Relaxed crystal structures

AlB (R-3m), relaxed in r2SCAN:
{"group": "R-3m", "cell": {"a": 3.672, "c": 13.292}, "sites": [["Al", "6c", 0, 0, 0.2285], ["B", "6c", 0, 0, 0.0606]]}

AlB (P-6m2), relaxed in r2SCAN:
{"group": "P-6m2", "cell": {"a": 2.974, "c": 109.827}, "sites": [["Al", "1a", 0, 0, 0], ["Al", "1d", "1/3", "2/3", 0.5], ["Al", "2g", 0, 0, 0.0297], ["Al", "2g", 0, 0, 0.0595], ["Al", "2g", 0, 0, 0.0892], ["Al", "2g", 0, 0, 0.119], ["Al", "2g", 0, 0, 0.1487], ["Al", "2g", 0, 0, 0.1784], ["Al", "2g", 0, 0, 0.2082], ["Al", "2g", 0, 0, 0.2379], ["Al", "2g", 0, 0, 0.2678], ["Al", "2g", 0, 0, 0.298], ["Al", "2h", "1/3", "2/3", 0.3179], ["Al", "2i", "2/3", "1/3", 0.3382], ["Al", "2g", 0, 0, 0.3584], ["Al", "2h", "1/3", "2/3", 0.3787], ["Al", "2i", "2/3", "1/3", 0.3989], ["Al", "2g", 0, 0, 0.4191], ["Al", "2h", "1/3", "2/3", 0.4393], ["Al", "2i", "2/3", "1/3", 0.4595], ["Al", "2g", 0, 0, 0.4797], ["B", "2h", "1/3", "2/3", 0.0149], ["B", "2h", "1/3", "2/3", 0.0446], ["B", "2h", "1/3", "2/3", 0.0743], ["B", "2h", "1/3", "2/3", 0.1041], ["B", "2h", "1/3", "2/3", 0.1338], ["B", "2h", "1/3", "2/3", 0.1636], ["B", "2h", "1/3", "2/3", 0.1933], ["B", "2h", "1/3", "2/3", 0.223], ["B", "2h", "1/3", "2/3", 0.2527], ["B", "2h", "1/3", "2/3", 0.2824], ["B", "2i", "2/3", "1/3", 0.0149], ["B", "2i", "2/3", "1/3", 0.0446], ["B", "2i", "2/3", "1/3", 0.0743], ["B", "2i", "2/3", "1/3", 0.1041], ["B", "2i", "2/3", "1/3", 0.1338], ["B", "2i", "2/3", "1/3", 0.1636], ["B", "2i", "2/3", "1/3", 0.1933], ["B", "2i", "2/3", "1/3", 0.223], ["B", "2i", "2/3", "1/3", 0.2527], ["B", "2i", "2/3", "1/3", 0.2827]]}

AlB (C2/m), relaxed in r2SCAN:
{"group": "C2/m", "cell": {"a": 5.136, "b": 8.912, "c": 34.723, "beta": 92.91}, "sites": [["Al", "4g", 0, 0.3335, 0], ["Al", "4i", 0.0318, 0, 0.0922], ["Al", "8j", 0.0318, 0.3334, 0.0922], ["Al", "8j", 0.0632, 0.3334, 0.1842], ["Al", "4i", 0.0942, 0, 0.2751], ["Al", "8j", 0.0946, 0.3334, 0.2766], ["Al", "4i", 0.7853, 0, 0.34], ["Al", "8j", 0.7808, 0.3349, 0.34], ["Al", "4i", 0.4709, 0, 0.4037], ["Al", "8j", 0.4695, 0.333, 0.4037], ["Al", "4i", 0.1568, 0, 0.4679], ["Al", "8j", 0.1567, 0.3334, 0.468], ["B", "4i", 0.3488, 0, 0.0465], ["B", "8j", 0.3495, 0.3336, 0.0465], ["B", "4i", 0.6833, 0, 0.0465], ["B", "8j", 0.6826, 0.3336, 0.0464], ["B", "4i", 0.3804, 0, 0.1382], ["B", "8j", 0.3812, 0.3336, 0.1382], ["B", "4i", 0.715, 0, 0.1384], ["B", "8j", 0.7141, 0.3336, 0.1384], ["B", "4i", 0.4122, 0, 0.2312], ["B", "8j", 0.4127, 0.3335, 0.2312], ["B", "4i", 0.7466, 0, 0.2307], ["B", "8j", 0.7455, 0.3337, 0.2307]]}

Al5B12 (P6/mmm), relaxed in r2SCAN:
{"group": "P6/mmm", "cell": {"a": 5.167, "c": 6.403}, "sites": [["Al", "2c", "1/3", "2/3", 0], ["Al", "1b", 0, 0, 0.5], ["Al", "2d", "1/3", "2/3", 0.5], ["B", "12n", 0.3329, 0, 0.2513]]}

AlB (P2/m), relaxed in r2SCAN:
{"group": "P2/m", "cell": {"a": 5.137, "b": 2.972, "c": 56.823, "beta": 91.77}, "sites": [["Al", "1a", 0, 0, 0], ["Al", "1e", 0.5, 0.5, 0], ["Al", "2m", 0.0185, 0, 0.0577], ["Al", "2n", 0.5187, 0.5, 0.0591], ["Al", "2m", 0.0369, 0, 0.1135], ["Al", "2m", 0.0553, 0, 0.1693], ["Al", "2n", 0.555, 0.5, 0.1679], ["Al", "2m", 0.0736, 0, 0.2272], ["Al", "2n", 0.5737, 0.5, 0.2271], ["Al", "2m", 0.0938, 0, 0.2856], ["Al", "2n", 0.5941, 0.5, 0.2855], ["Al", "2m", 0.4413, 0, 0.3242], ["Al", "2n", 0.9413, 0.5, 0.3242], ["Al", "2m", 0.789, 0, 0.3634], ["Al", "2n", 0.2887, 0.5, 0.3634], ["Al", "2m", 0.1344, 0, 0.4025], ["Al", "2n", 0.6346, 0.5, 0.4025], ["Al", "2m", 0.4806, 0, 0.4416], ["Al", "2n", 0.9803, 0.5, 0.4416], ["Al", "2m", 0.8269, 0, 0.4805], ["Al", "2n", 0.3268, 0.5, 0.4805], ["B", "2m", 0.3432, 0, 0.0285], ["B", "2m", 0.6757, 0, 0.0286], ["B", "2n", 0.8423, 0.5, 0.0284], ["B", "2n", 0.1766, 0.5, 0.0284], ["B", "2m", 0.3606, 0, 0.0852], ["B", "2m", 0.6942, 0, 0.0853], ["B", "2n", 0.8598, 0.5, 0.0848], ["B", "2n", 0.1949, 0.5, 0.0848], ["B", "2m", 0.3794, 0, 0.1418], ["B", "2m", 0.7132, 0, 0.1418], ["B", "2n", 0.8788, 0.5, 0.1422], ["B", "2n", 0.214, 0.5, 0.1421], ["B", "2m", 0.3982, 0, 0.1984], ["B", "2m", 0.7306, 0, 0.1985], ["B", "2n", 0.8973, 0.5, 0.1986], ["B", "2n", 0.2316, 0.5, 0.1987], ["B", "2m", 0.4166, 0, 0.2555], ["B", "2m", 0.75, 0, 0.2561], ["B", "2n", 0.9166, 0.5, 0.2556], ["B", "2n", 0.2501, 0.5, 0.2562]]}

AlB (C2), relaxed in r2SCAN:
{"group": "C2", "cell": {"a": 5.136, "b": 8.913, "c": 34.695, "beta": 92.91}, "sites": [["Al", "2a", 0, 0.3333, 0], ["Al", "2a", 0, 0.6665, 0], ["Al", "4c", 0.0309, -0.0002, 0.0908], ["Al", "4c", 0.0318, 0.3332, 0.0935], ["Al", "4c", 0.0313, 0.6665, 0.0921], ["Al", "4c", 0.0625, -0.0002, 0.184], ["Al", "4c", 0.0625, 0.6666, 0.1842], ["Al", "4c", 0.0939, -0.0003, 0.2765], ["Al", "4c", 0.0933, 0.3331, 0.275], ["Al", "4c", 0.0938, 0.6667, 0.2765], ["Al", "4c", 0.7801, -0.0018, 0.3399], ["Al", "4c", 0.7851, 0.333, 0.3399], ["Al", "4c", 0.7803, 0.6682, 0.3399], ["Al", "4c", 0.4688, 0.0001, 0.4037], ["Al", "4c", 0.4707, 0.3331, 0.4037], ["Al", "4c", 0.4691, 0.666, 0.4037], ["Al", "4c", 0.1565, -0.0004, 0.4679], ["Al", "4c", 0.1566, 0.333, 0.4679], ["Al", "4c", 0.1565, 0.6664, 0.4679], ["B", "4c", 0.3486, -0.0003, 0.0463], ["B", "4c", 0.3489, 0.3334, 0.0463], ["B", "4c", 0.3493, 0.6664, 0.0463], ["B", "4c", 0.6828, -0.0002, 0.0463], ["B", "4c", 0.6825, 0.3334, 0.0463], ["B", "4c", 0.6821, 0.6664, 0.0463], ["B", "4c", 0.3805, -0.0004, 0.1381], ["B", "4c", 0.3799, 0.3332, 0.1381], ["B", "4c", 0.3806, 0.6667, 0.1381], ["B", "4c", 0.7136, -0.0005, 0.1383], ["B", "4c", 0.7143, 0.3332, 0.1383], ["B", "4c", 0.7135, 0.6667, 0.1384], ["B", "4c", 0.4117, -0.0003, 0.231], ["B", "4c", 0.4114, 0.3332, 0.231], ["B", "4c", 0.4119, 0.6666, 0.231], ["B", "4c", 0.7447, -0.0005, 0.2306], ["B", "4c", 0.7456, 0.3332, 0.2306], ["B", "4c", 0.7446, 0.6668, 0.2306]]}

AlB (Im-3), relaxed in r2SCAN:
{"group": "Im-3", "cell": {"a": 9.01}, "sites": [["Al", "24g", 0, 0.2314, 0.3547], ["B", "24g", 0, 0.0966, 0.1597]]}

AlB (P-3m1), relaxed in r2SCAN:
{"group": "P-3m1", "cell": {"a": 2.976, "c": 32.905}, "sites": [["Al", "1a", 0, 0, 0], ["Al", "1b", 0, 0, 0.5], ["Al", "2c", 0, 0, 0.0992], ["Al", "2c", 0, 0, 0.199], ["Al", "2c", 0, 0, 0.2997], ["Al", "2d", "1/3", "2/3", 0.3659], ["Al", "2d", "1/3", "2/3", 0.5671], ["B", "2d", "1/3", "2/3", 0.0494], ["B", "2d", "1/3", "2/3", 0.1485], ["B", "2d", "1/3", "2/3", 0.2474], ["B", "2d", "1/3", "2/3", 0.7516], ["B", "2d", "1/3", "2/3", 0.8516], ["B", "2d", "1/3", "2/3", 0.9506]]}
